Relaxed surfaces of In2Be3Si6O18 (P6/mcc)

Miller indices refer to the conventional cell with roughly a = 9.6 Å, c = 9.2 Å. A slab's termination, or an adsorbate's site, needn't be the most stable one. Unless it was free, the lattice is the bulk crystal's, which may come from another functional.

A (11-20) slab (30 Be, 20 In, 180 O and 60 Si atoms), relaxed in r2SCAN with the first 64 atoms held:
290
Lattice="9.1268 0 0 0 16.7212 0 0 0 38.475" pbc="T T F"
In 2.282 5.574 16.824
In 6.845 5.574 16.824
Be 2.282 8.361 16.824
Be 6.845 8.361 16.824
In 2.282 11.147 16.824
In 6.845 11.147 16.824
O 0 2.548 17.486
O 4.563 14.173 17.486
O 3.239 7.317 17.635
O 5.888 7.317 17.635
O 1.325 9.404 17.635
O 7.802 9.404 17.635
Si 4.563 3.092 17.678
Si 0 13.629 17.678
O 3.239 4 17.929
O 5.888 4 17.929
O 1.325 12.722 17.929
O 7.802 12.722 17.929
Si 4.563 7.554 18.546
Si 0 9.167 18.546
O 4.563 1.848 18.7
O 1.325 5.404 18.739
O 7.802 5.404 18.739
O 3.239 11.317 18.739
O 5.888 11.317 18.739
O 0 14.873 18.7
Si 0 2.286 19.075
O 0 7.66 19.113
O 4.563 9.061 19.113
Si 4.563 14.435 19.075
Be 2.282 4.18 19.237
Be 6.845 4.18 19.237
Be 2.282 12.541 19.237
Be 6.845 12.541 19.237
O 0 0.7 19.362
Si 0 6.075 19.4
Si 4.563 10.647 19.4
O 4.563 16.021 19.362
O 1.325 2.956 19.736
O 7.802 2.956 19.736
O 3.239 13.765 19.736
O 5.888 13.765 19.736
O 4.563 6.513 19.775
O 0 10.208 19.775
Si 4.563 0.807 19.929
Si 0 15.915 19.929
O 3.239 4.361 20.546
O 5.888 4.361 20.546
O 1.325 12.36 20.546
O 7.802 12.36 20.546
O 3.239 1.043 20.84
O 5.888 1.043 20.84
Si 4.563 5.268 20.797
Si 0 11.453 20.797
O 1.325 15.678 20.84
O 7.802 15.678 20.84
O 0 5.812 20.988
O 4.563 10.909 20.988
Be 2.282 0 21.651
Be 6.845 0 21.651
In 2.282 2.787 21.651
In 6.845 2.787 21.651
In 2.282 13.934 21.651
In 6.845 13.934 21.651
O 3.307 7.513 7.697
O 1.257 9.208 7.697
In 2.905 5.627 7.796
In 1.658 11.094 7.796
O 6.125 3.921 7.969
O 7.565 12.8 7.969
O 8.688 2.99 8.087
O 5.002 13.731 8.087
Be 6.845 8.361 8.162
Be 7.637 4.135 8.275
O 5.779 7.454 8.294
O 7.911 9.267 8.294
Be 6.054 12.586 8.275
O 3.507 3.895 8.572
O 1.057 12.826 8.572
O 7.985 5.567 8.791
O 5.706 11.154 8.791
Si 4.358 7.711 8.948
Si 0.206 9.01 8.948
Si 5.066 3.446 9.011
Si 8.624 13.275 9.011
O 1.409 5.239 9.092
O 3.155 11.482 9.092
O 4.871 1.875 9.233
O 8.819 14.846 9.233
Si 9.013 2.319 9.497
Si 4.677 14.402 9.497
O 9.008 0.686 9.634
O 0.415 7.587 9.621
O 4.148 9.134 9.621
O 4.682 16.035 9.634
Be 2.205 3.996 9.707
Si 0.068 5.99 9.702
Si 4.496 10.732 9.702
Be 2.358 12.725 9.707
O 1.387 2.745 10.042
O 4.091 6.499 10.033
O 0.472 10.223 10.033
O 3.177 13.976 10.042
Si 4.629 0.741 10.363
Si 9.061 15.98 10.363
O 7.978 3.004 10.511
O 5.339 4.167 10.541
O 8.351 12.554 10.541
O 5.712 13.717 10.511
O 2.893 4.456 11.097
Si 4.266 5.289 11.125
Si 0.297 11.432 11.125
O 1.67 12.265 11.097
O 3.239 1.029 11.169
O 1.324 15.692 11.169
O 9.116 5.713 11.289
O 4.575 11.008 11.289
O 5.846 0.962 11.417
O 7.845 15.759 11.417
Be 2.282 0 11.968
In 2.132 2.707 12.046
In 6.772 2.776 12.048
In 6.919 13.945 12.048
In 2.432 14.014 12.046
Be 6.845 0 12.235
O 4.65 5.81 12.592
O 9.04 10.912 12.592
O 1.273 0.972 12.811
Si 9.015 5.243 12.825
Si 4.675 11.478 12.825
O 3.291 15.749 12.811
O 7.735 1.079 13.035
O 5.955 15.642 13.035
O 7.592 4.5 13.066
O 6.098 12.221 13.066
O 1.115 4.236 13.172
O 3.449 12.486 13.172
Si 9.12 0.788 13.798
O 9.12 6.513 13.827
O 4.57 10.208 13.827
Si 4.57 15.933 13.798
O 3.136 2.939 13.936
O 5.771 3.02 13.891
O 7.92 13.701 13.891
O 1.428 13.782 13.936
Si 4.526 6.086 14.209
Si 0.037 10.636 14.209
O 4.531 0.719 14.357
Be 2.183 4.182 14.402
Be 6.755 4.218 14.407
Be 2.381 12.539 14.402
Be 6.935 12.503 14.407
O 0.033 16.003 14.357
O 4.538 7.675 14.47
O 0.026 9.046 14.47
Si 4.484 2.305 14.58
Si 0.079 14.416 14.58
O 3.166 5.433 14.806
O 1.398 11.288 14.806
O 5.809 5.42 14.948
O 7.881 11.301 14.948
O 0.114 1.837 15.01
O 4.45 14.884 15.01
Si 0.003 7.544 15.067
Si 4.56 9.177 15.067
O 7.77 3.98 15.684
O 5.92 12.741 15.684
O 1.291 4.051 15.756
O 3.272 12.67 15.756
Si 9.115 3.106 15.979
O 1.319 7.32 16.001
O 7.802 7.319 15.988
O 3.244 9.401 16.001
O 5.888 9.402 15.988
Si 4.575 13.615 15.979
O 4.539 2.582 16.16
O 0.024 14.139 16.16
O 4.588 5.779 22.315
O 9.103 10.943 22.315
O 1.325 1.041 22.487
O 7.808 1.041 22.474
Si 0.012 5.254 22.496
Si 4.552 11.467 22.496
O 3.239 15.68 22.487
O 5.883 15.681 22.474
O 7.835 4.31 22.719
O 5.855 12.411 22.719
O 1.357 4.381 22.791
O 3.206 12.34 22.791
Si 9.124 0.817 23.407
Si 4.567 15.904 23.407
O 3.318 2.94 23.526
O 9.013 6.523 23.465
O 4.677 10.198 23.465
O 1.246 13.781 23.526
O 5.961 2.928 23.669
O 7.729 13.794 23.669
Si 4.643 6.055 23.895
Si 9.047 10.666 23.895
O 4.589 0.686 24.005
O 9.101 16.036 24.005
Be 2.371 4.142 24.068
Be 6.944 4.179 24.073
O 4.596 7.642 24.118
O 9.094 9.079 24.118
Be 6.746 12.542 24.073
Be 2.192 12.579 24.068
Si 4.601 2.275 24.266
Si 9.09 14.446 24.266
O 5.991 5.421 24.539
O 7.699 11.3 24.539
O 0.007 1.848 24.648
O 3.356 5.34 24.584
O 1.207 11.381 24.584
O 4.557 14.873 24.648
Si 0.006 7.573 24.677
Si 4.557 9.148 24.677
O 8.012 4.125 25.303
O 5.678 12.596 25.303
O 1.535 3.861 25.409
O 1.391 7.281 25.44
O 3.172 9.44 25.44
O 3.028 12.86 25.409
Si 0.112 3.117 25.65
Si 4.452 13.604 25.65
O 7.854 7.389 25.664
O 5.836 9.333 25.664
O 4.477 2.551 25.883
O 0.087 14.17 25.883
Be 2.282 8.361 26.24
In 2.355 5.585 26.427
In 6.995 5.654 26.429
In 2.208 11.136 26.427
In 6.695 11.067 26.429
Be 6.845 8.361 26.507
O 3.281 7.399 27.058
O 1.282 9.323 27.058
O 0.011 2.647 27.186
O 4.552 14.074 27.186
Si 4.861 3.072 27.35
O 5.887 7.331 27.306
O 7.803 9.39 27.306
Si 8.829 13.65 27.35
O 6.233 3.905 27.378
O 7.457 12.817 27.378
O 3.788 4.193 27.934
O 0.776 12.528 27.934
O 1.149 5.357 27.964
O 3.415 11.364 27.964
Si 4.498 7.619 28.112
Si 0.065 9.102 28.112
O 5.036 1.862 28.442
O 7.74 5.615 28.433
O 5.95 11.106 28.433
O 8.654 14.859 28.442
Si 9.059 2.371 28.773
Be 6.922 4.365 28.768
O 0.119 7.674 28.841
O 4.444 9.047 28.841
Be 6.769 12.356 28.768
Si 4.631 14.35 28.773
O 8.712 0.774 28.854
O 4.979 15.947 28.854
Si 0.113 6.042 28.978
Si 4.45 10.68 28.978
O 4.256 6.486 29.242
O 0.308 10.236 29.242
O 7.718 3.122 29.383
O 5.972 13.599 29.383
Si 4.769 0.649 29.527
Si 4.06 4.915 29.464
Si 0.503 11.806 29.464
Si 8.921 16.072 29.527
O 1.142 2.793 29.684
O 3.421 13.928 29.684
O 5.62 4.466 29.903
O 8.07 12.256 29.903
O 3.348 0.906 30.181
Be 1.49 4.226 30.2
Be 3.073 12.495 30.2
O 1.215 15.815 30.181
Be 2.282 0 30.313
O 0.438 5.37 30.388
O 4.125 11.351 30.388
O 3.002 4.439 30.506
O 1.562 12.282 30.506
In 6.222 2.733 30.679
In 7.468 13.988 30.679
O 5.82 0.847 30.778
O 7.87 15.874 30.778

A (0001) slab (12 Be, 8 In, 72 O and 24 Si atoms), relaxed in r2SCAN with the first 64 atoms held:
116
Lattice="9.654 0 0 -4.827 8.3606 0 0 0 32.5937" pbc="T T F"
O 4.016 1.043 11.733
O 6.742 2.956 11.733
O 1.105 4 11.733
O 3.722 4.361 11.733
O -1.915 5.404 11.733
O 0.811 7.317 11.733
Be 4.827 0 12.691
In 4.827 2.787 12.691
Be -2.413 4.18 12.691
Be 2.413 4.18 12.691
In 0 5.574 12.691
O 5.638 1.043 13.648
O 2.912 2.956 13.648
O -1.105 4 13.648
O 5.932 4.361 13.648
O 1.915 5.404 13.648
O -0.811 7.317 13.648
O 2.538 0.7 14.972
Si 6.549 0.807 14.972
O 7.778 1.848 14.972
Si 2.251 2.286 14.972
O 0.663 2.548 14.972
Si -0.854 3.092 14.972
Si 5.681 5.268 14.972
O 4.164 5.812 14.972
Si 2.576 6.075 14.972
O -2.951 6.513 14.972
Si -1.722 7.554 14.972
O 2.289 7.66 14.972
O 5.638 1.043 16.297
O 2.912 2.956 16.297
O -1.105 4 16.297
O 5.932 4.361 16.297
O 1.915 5.404 16.297
O -0.811 7.317 16.297
Be 4.827 0 17.254
In 4.827 2.787 17.254
Be -2.413 4.18 17.254
Be 2.413 4.18 17.254
In 0 5.574 17.254
O 4.016 1.043 18.211
O 6.742 2.956 18.211
O 1.105 4 18.211
O 3.722 4.361 18.211
O -1.915 5.404 18.211
O 0.811 7.317 18.211
O 7.116 0.7 19.536
Si 3.105 0.807 19.536
O 1.876 1.848 19.536
Si 7.403 2.286 19.536
O -0.663 2.548 19.536
Si 0.854 3.092 19.536
Si 3.973 5.268 19.536
O 5.489 5.812 19.536
Si -2.576 6.075 19.536
O 2.951 6.513 19.536
Si 1.722 7.554 19.536
O -2.289 7.66 19.536
O 4.016 1.043 20.86
O 6.742 2.956 20.86
O 1.105 4 20.86
O 3.722 4.361 20.86
O -1.915 5.404 20.86
O 0.811 7.317 20.86
O 5.414 0.688 7.026
O 6.259 4.378 7.028
O 1.698 5.158 7.124
In 5.51 2.595 7.232
In 0.058 5.537 8.141
Be 2.291 4.37 8.292
Be 4.936 0.245 8.378
Be 6.883 4.368 8.385
O 3.645 4.322 9.006
O -1.854 5.49 9.022
O 3.906 1.092 9.084
O 6.805 2.977 9.088
O 0.994 3.873 9.134
O 0.693 7.314 9.117
O 7.043 0.683 10.338
Si 3.952 5.184 10.327
O 5.521 5.685 10.281
Si 3.087 0.82 10.423
Si 7.379 2.26 10.42
Si -2.575 6.095 10.422
O 2.944 6.481 10.366
Si 1.71 7.518 10.402
O 1.81 1.779 10.537
O -0.687 2.441 10.536
Si 0.808 3.012 10.49
O -2.329 7.663 10.459
Be 4.827 0 21.759
Be -2.413 4.18 21.759
Be 2.413 4.18 21.759
In 4.827 2.787 21.893
In 0 5.574 21.893
O 5.777 0.888 22.708
O 2.708 2.914 22.708
O -1.17 3.802 22.708
O 5.997 4.559 22.708
O 2.119 5.447 22.708
O -0.95 7.472 22.708
Si 6.333 0.321 24.165
Si 1.938 2.715 24.165
Si -1.383 3.036 24.165
Si 6.21 5.325 24.165
Si 2.889 5.645 24.165
Si -1.506 8.04 24.165
O 2.491 1.125 24.443
O 7.434 1.595 24.443
O 0.271 2.72 24.443
O 4.556 5.641 24.443
O -2.607 6.766 24.443
O 2.336 7.235 24.443
O 4.827 0 24.903
O -2.413 4.18 24.903
O 2.413 4.18 24.903

A (10-10) slab (12 Be, 8 In, 72 O and 24 Si atoms), relaxed in r2SCAN with the first 58 atoms held:
116
Lattice="9.1268 0 0 0 9.654 0 0 0 31.0612" pbc="T T F"
Be 2.282 0 11.531
Be 6.845 0 11.531
O 0 2.289 12.231
O 4.563 7.365 12.231
Si 4.563 1.722 12.337
Si 0 7.932 12.337
O 3.239 0.811 12.574
O 5.888 0.811 12.574
O 1.325 8.843 12.574
O 7.802 8.843 12.574
O 4.563 2.951 13.379
O 0 6.703 13.379
Si 0 2.576 13.817
Si 4.563 7.078 13.817
O 0 4.164 14.079
O 4.563 5.489 14.079
In 2.282 0 14.318
In 6.845 0 14.318
O 1.325 1.915 14.487
O 7.802 1.915 14.487
O 3.239 7.739 14.487
O 5.888 7.739 14.487
Si 4.563 3.973 14.623
Si 0 5.681 14.623
O 3.239 3.722 15.531
O 5.888 3.722 15.531
O 1.325 5.932 15.531
O 7.802 5.932 15.531
Be 2.282 2.413 15.711
Be 6.845 2.413 15.711
Be 2.282 7.24 15.711
Be 6.845 7.24 15.711
O 3.239 1.105 15.892
O 5.888 1.105 15.892
O 1.325 8.549 15.892
O 7.802 8.549 15.892
Si 4.563 0.854 16.799
Si 0 8.8 16.799
O 1.325 2.912 16.935
O 7.802 2.912 16.935
O 3.239 6.742 16.935
O 5.888 6.742 16.935
In 2.282 4.827 17.105
In 6.845 4.827 17.105
O 0 0.663 17.343
O 4.563 8.991 17.343
Si 0 2.251 17.606
Si 4.563 7.403 17.606
O 4.563 1.876 18.044
O 0 7.778 18.044
O 3.239 4.016 18.848
O 5.888 4.016 18.848
O 1.325 5.638 18.848
O 7.802 5.638 18.848
Si 4.563 3.105 19.085
Si 0 6.549 19.085
O 0 2.538 19.191
O 4.563 7.116 19.191
O 7.821 0.853 7.334
O 3.258 8.801 7.334
O 7.923 3.533 7.413
O 3.36 6.121 7.413
Be 7.209 2.215 7.558
Be 2.646 7.439 7.558
O 1.435 4.002 7.853
O 5.998 5.652 7.853
Be 2.725 3.492 8.252
Be 7.289 6.162 8.252
Si 9.083 3.918 8.4
Si 4.52 5.736 8.4
O 5.9 2.069 8.518
O 1.337 7.585 8.518
O 3.202 2.037 8.592
O 7.766 7.617 8.592
In 2.299 0.113 8.73
In 6.862 9.541 8.73
O 4.102 4.156 8.888
O 8.665 5.498 8.888
Si 4.603 2.59 9.248
Si 0.04 7.064 9.248
O 9.061 3.021 9.763
O 4.498 6.633 9.763
O 1.306 0.83 10.452
O 7.782 0.799 10.51
O 5.869 8.824 10.452
O 3.219 8.855 10.51
Si 9.086 1.735 10.719
Si 4.523 7.919 10.719
O 4.605 2.331 10.836
O 0.042 7.323 10.836
Be 2.281 4.826 19.884
Be 6.844 4.828 19.884
O 4.565 2.627 20.635
O 0.001 7.027 20.635
Si 9.124 3.039 20.701
Si 4.561 6.615 20.701
O 1.325 3.95 20.935
O 7.801 3.955 20.934
O 3.237 5.699 20.934
O 5.888 5.704 20.935
O 9.118 1.676 21.602
O 4.555 7.978 21.602
Si 4.567 2.476 22.273
Si 0.004 7.178 22.273
O 4.57 0.83 22.487
O 0.006 8.824 22.487
In 2.282 4.822 22.627
In 6.845 4.832 22.627
Si 0.028 0.716 22.899
Si 4.591 8.938 22.899
O 3.255 3.13 22.958
O 5.877 3.135 22.959
O 1.313 6.519 22.959
O 7.819 6.524 22.958
O 0.076 1.317 24.286
O 4.64 8.337 24.286

A (10-10) slab (12 Be, 8 In, 72 O and 24 Si atoms), relaxed in r2SCAN:
116
Lattice="9.1268 0 0 0 9.654 0 0 0 31.0612" pbc="T T F"
O 1.243 3.24 7.489
O 3.321 6.414 7.489
O 7.934 4.447 7.772
O 5.757 5.207 7.772
Be 6.528 3.816 7.901
Be 7.162 5.838 7.901
O 3.73 1.284 8.2
O 0.834 8.37 8.2
O 5.971 2.488 8.371
Si 0.313 4.103 8.416
Si 4.25 5.551 8.416
O 7.719 7.166 8.371
In 2.282 0 8.625
In 6.845 0 8.567
O 3.831 4.016 8.865
O 0.732 5.638 8.865
Si 4.432 2.507 8.991
Si 0.132 7.147 8.991
O 9.071 3.182 9.741
O 4.619 6.472 9.741
O 7.835 0.827 10.245
O 5.855 8.827 10.245
O 1.39 0.948 10.324
O 3.173 8.706 10.324
Si 0.016 1.802 10.562
O 4.526 2.193 10.587
O 0.037 7.461 10.587
Si 4.547 7.852 10.562
Be 6.845 0 11.332
Be 2.282 0 11.371
Si 4.566 1.712 12.12
O 9.047 2.176 12.116
O 4.644 7.478 12.116
Si 9.125 7.942 12.12
O 3.271 0.768 12.403
O 5.917 0.833 12.361
O 7.773 8.821 12.361
O 1.292 8.886 12.403
O 4.562 2.962 13.149
O 0.002 6.692 13.149
Si 9.115 2.557 13.669
Si 4.575 7.097 13.669
O 9.1 4.153 13.881
O 4.591 5.501 13.881
In 6.845 0 14.133
In 2.282 0 14.155
O 1.346 1.922 14.295
O 3.218 7.732 14.295
O 7.814 1.885 14.371
Si 4.574 3.975 14.41
Si 9.116 5.679 14.41
O 5.876 7.769 14.371
O 3.255 3.734 15.329
O 5.894 3.713 15.324
O 1.309 5.92 15.329
O 7.796 5.941 15.324
Be 2.299 2.431 15.508
Be 2.264 7.223 15.508
Be 6.828 2.396 15.553
Be 6.862 7.258 15.553
O 3.233 1.114 15.737
O 5.872 1.093 15.732
O 1.331 8.54 15.737
O 7.818 8.561 15.732
Si 4.553 0.852 16.651
O 1.313 2.942 16.69
O 3.251 6.712 16.69
Si 0.011 8.802 16.651
O 7.781 2.905 16.766
O 5.909 6.749 16.766
In 2.282 4.827 16.928
In 6.845 4.827 16.906
O 0.027 0.674 17.18
O 4.536 8.98 17.18
Si 0.012 2.27 17.392
Si 4.552 7.384 17.392
O 4.565 1.865 17.912
O 9.125 7.788 17.912
O 3.209 3.994 18.7
O 5.856 4.059 18.658
O 7.835 5.595 18.658
O 1.354 5.66 18.7
O 0.08 2.651 18.945
Si 4.561 3.115 18.941
Si 0.002 6.539 18.941
O 4.483 7.003 18.945
Be 2.282 4.827 19.729
Be 6.845 4.827 19.69
O 4.601 2.634 20.474
Si 9.111 3.025 20.5
Si 4.58 6.629 20.5
O 9.089 7.02 20.474
O 7.737 3.879 20.737
O 5.954 5.775 20.737
O 1.292 4 20.816
O 3.272 5.654 20.816
O 0.056 1.645 21.32
O 4.508 8.009 21.32
Si 4.695 2.32 22.071
Si 8.995 7.334 22.071
O 5.296 0.811 22.197
O 8.395 8.843 22.197
In 6.845 4.827 22.436
In 2.282 4.827 22.494
Si 8.813 0.724 22.645
Si 4.877 8.93 22.645
O 3.156 2.339 22.69
O 1.407 7.315 22.69
O 5.397 3.543 22.861
O 8.293 6.111 22.861
Be 2.599 1.011 23.161
Be 1.965 8.643 23.161
O 1.193 0.38 23.289
O 3.37 9.274 23.289
O 7.884 1.587 23.572
O 5.806 8.067 23.572

A (10-13) slab (24 Be, 16 In, 144 O and 48 Si atoms), relaxed in r2SCAN with the first 87 atoms held:
232
Lattice="9.654 0 0 4.827 26.6907 0 0 0 25.6793" pbc="T T F"
Si 5.681 25.345 10.714
In 4.827 4.96 10.848
O 2.289 11.636 10.847
Si 7.932 11.735 10.811
O 8.549 15.528 10.84
O 7.739 7.746 10.853
O 5.638 20.922 10.914
O 5.932 15.189 10.963
O 3.722 6.766 11.209
O 4.016 1.033 11.258
O 10.759 6.427 11.333
O 7.365 10.319 11.326
O 11.569 14.209 11.32
In 4.827 16.995 11.325
Si 11.376 10.22 11.362
Si 8.8 23.301 11.458
O 4.016 18.961 11.628
O 10.316 22.789 11.644
O 6.742 5.446 11.69
O 2.951 9.241 11.718
Si 11.905 22.543 11.734
Be 4.827 2.341 11.801
Be 7.24 15.686 11.801
Be 12.067 15.686 11.801
Si 7.078 8.829 11.868
O 7.778 22.131 11.884
O 11.569 25.926 11.913
O 5.489 8.583 11.958
O 8.843 12.411 11.974
Si 3.973 8.072 12.144
Si 6.549 21.152 12.24
O 4.016 3.648 12.344
In 9.654 14.377 12.278
O 6.742 17.163 12.282
O 12.192 21.053 12.276
O 5.932 24.946 12.269
O 8.549 24.606 12.393
O 10.759 16.183 12.639
O 10.465 10.45 12.688
O 12.566 23.626 12.749
O 3.722 15.844 12.762
Si 12.759 19.637 12.792
O 7.116 19.736 12.755
In 9.654 26.413 12.754
Si 10.508 6.027 12.888
O 5.638 1.688 13.057
O 8.991 5.515 13.074
O 7.739 14.863 13.119
O 11.53 18.658 13.148
Si 7.403 5.269 13.164
Be 9.654 11.758 13.23
Be 7.24 25.103 13.23
Be 12.067 25.103 13.23
O 1.876 4.857 13.313
O 7.739 8.652 13.342
Si 7.403 18.246 13.297
O 8.991 18 13.387
O 5.638 21.828 13.404
Si 10.508 17.489 13.573
O 7.116 3.779 13.706
Si 3.105 3.879 13.669
O 3.722 7.672 13.699
In 4.827 23.794 13.707
O 7.739 26.58 13.712
O 10.759 7.332 13.822
O 10.465 13.065 13.773
O 4.016 19.867 14.117
O 13.376 25.6 14.068
Si 6.549 2.363 14.221
O 2.538 2.463 14.185
O 6.742 6.352 14.179
In 9.654 9.139 14.183
O 10.759 25.261 14.192
Si 3.973 15.444 14.317
O 8.843 11.105 14.487
O 5.489 14.933 14.503
O 6.742 24.28 14.548
O 7.778 1.384 14.577
Si 7.078 14.686 14.593
Si 2.251 0.973 14.727
Be 2.413 7.829 14.66
Be 7.24 7.829 14.66
O 2.951 14.274 14.743
Be 4.827 21.175 14.66
O 0.663 0.726 14.817
O 4.016 4.554 14.833
O 6.742 18.069 14.771
O 5.224 4.507 6.352
Si 10.567 21.792 6.788
O 9.889 11.375 7.112
O 2.988 6.144 7.316
O 11.647 20.518 7.278
O 7.855 4.51 7.426
Si 4.045 5.067 7.418
O 9.146 20.907 7.366
Si 6.287 4.235 7.536
O 5.702 16.991 7.672
O 7.892 24.654 7.704
O 3.388 3.499 7.908
O 3.241 15.749 7.903
O 6.99 19.395 7.873
Si 7.695 20.818 7.914
O 13.409 23.062 7.901
O 8.664 9.053 7.982
Be 4.88 15.814 7.957
O 10.787 22.857 8.045
Be 4.385 2.214 8.088
O 6.016 2.649 8.08
Be 9.137 10.486 8.103
In 9.764 12.998 8.161
Be 3.47 14.264 8.346
O 8.634 14.633 8.334
Si 12.48 19.702 8.289
O 12.114 18.175 8.401
O 6.889 22.06 8.398
In 9.723 24.63 8.395
O 10.358 4.098 8.453
O 5.37 5.139 8.631
O 5.052 14.341 8.613
Si 6.604 17.945 8.586
O 3.911 0.958 8.677
Si 8.813 4.422 8.777
Be 12.196 23.293 8.765
O 12.02 13.39 8.88
O 8.01 17.216 8.91
Be 7.328 23.795 8.872
O 10.445 16.29 9.042
Si 11.983 16.656 8.958
Si 2.147 3.694 9.067
O 4.059 20.163 9.112
Si 8.877 15.901 9.294
In 4.883 22.306 9.339
O 11.558 24.995 9.303
O 8.798 11.515 9.446
In 9.377 8.063 9.492
Si 6.763 2.326 9.623
O 8.12 3.206 9.604
O 8.618 5.807 9.576
O 7.033 0.805 9.821
O 5.994 24.078 9.761
O 2.083 2.337 9.888
O 5.747 18.326 9.903
O 8.583 23.654 9.912
Si 2.98 0.95 10.016
O 2.796 4.865 9.963
O 10.615 9.448 10.193
Si 5.593 13.85 10.151
O 6.736 26.49 10.241
O 6.748 12.76 10.314
O 12.556 22.684 10.268
O 2.984 16.448 10.41
Be 4.893 19.609 10.449
Si 12.205 25.988 10.415
Si 2.687 13.098 10.481
O 13.809 25.86 10.495
O 5.662 2.995 10.583
Be 2.403 6.146 10.709
Be 7.702 6.241 10.737
O 4.26 13.192 10.74
Si 8.807 0.216 15
In 4.764 6.555 15.038
O 2.686 11.78 14.977
Si 11.497 13.174 15.024
O 10.701 17.101 15.108
O 1.892 9.31 15.248
O 7.369 13.138 15.167
O 3.678 16.764 15.217
O 5.914 8.346 15.301
O 4.083 22.533 15.302
O 5.608 2.576 15.504
O 8.52 7.921 15.626
O 7.787 15.722 15.618
Si 7.945 11.712 15.738
Si 10.467 24.829 15.74
In 4.884 18.51 15.778
O 2.823 6.986 15.925
O 5.664 20.51 15.851
O 8.98 24.246 15.863
Be 4.661 3.609 16.001
Si 2.738 10.54 16.001
O 11.474 23.604 16.039
Si 7.393 24.065 16.03
Be 7.148 17.124 16.124
Be 11.964 17.09 16.089
O 2.901 0.903 16.208
O 6.764 10.656 16.175
O 4.235 10.036 16.288
O 10.657 13.616 16.299
Si 5.715 9.467 16.452
O 12.512 18.824 16.548
O 7.068 22.586 16.549
O 13.304 26.536 16.538
Si 12.82 22.92 16.597
O 10.684 26.102 16.687
O 5.249 6.061 16.933
In 9.715 15.753 16.939
O 8.922 11.746 17.042
O 8.559 17.739 16.983
O 6.78 25.171 17.024
Be 7.084 0.267 17.133
O 5.96 17.392 17.07
Si 6.329 21.263 17.143
O 10.171 6.558 17.156
Si 8.827 7.452 17.176
Si 11.748 20.013 17.152
O 12.229 21.479 17.225
Be 9.556 13.159 17.296
Si 2.076 7 17.398
O 2.101 11.127 17.362
O 11.484 16.547 17.432
Si 8.76 19.216 17.371
Be 2.338 0.068 17.544
O 4.402 3.741 17.548
O 7.698 20.314 17.513
O 10.244 19.778 17.626
In 4.782 1.25 17.739
O 13.479 23.795 17.743
O 7.622 6.543 17.792
O 5.832 8.547 17.848
O 6.73 1.412 18.01
In 10.338 9.953 17.985
In 4.896 25.444 17.951
Si 4.336 5.245 18.12
Si 6.106 6.959 18.071
O 2.105 8.401 18.138
O 8.808 8.754 18.127
O 8.965 14.281 18.079
O 2.844 5.802 18.227
O 0.997 0.448 18.352
O 5.38 21.393 18.364
O 3.398 0.211 18.677
O 5.327 6.042 19.213
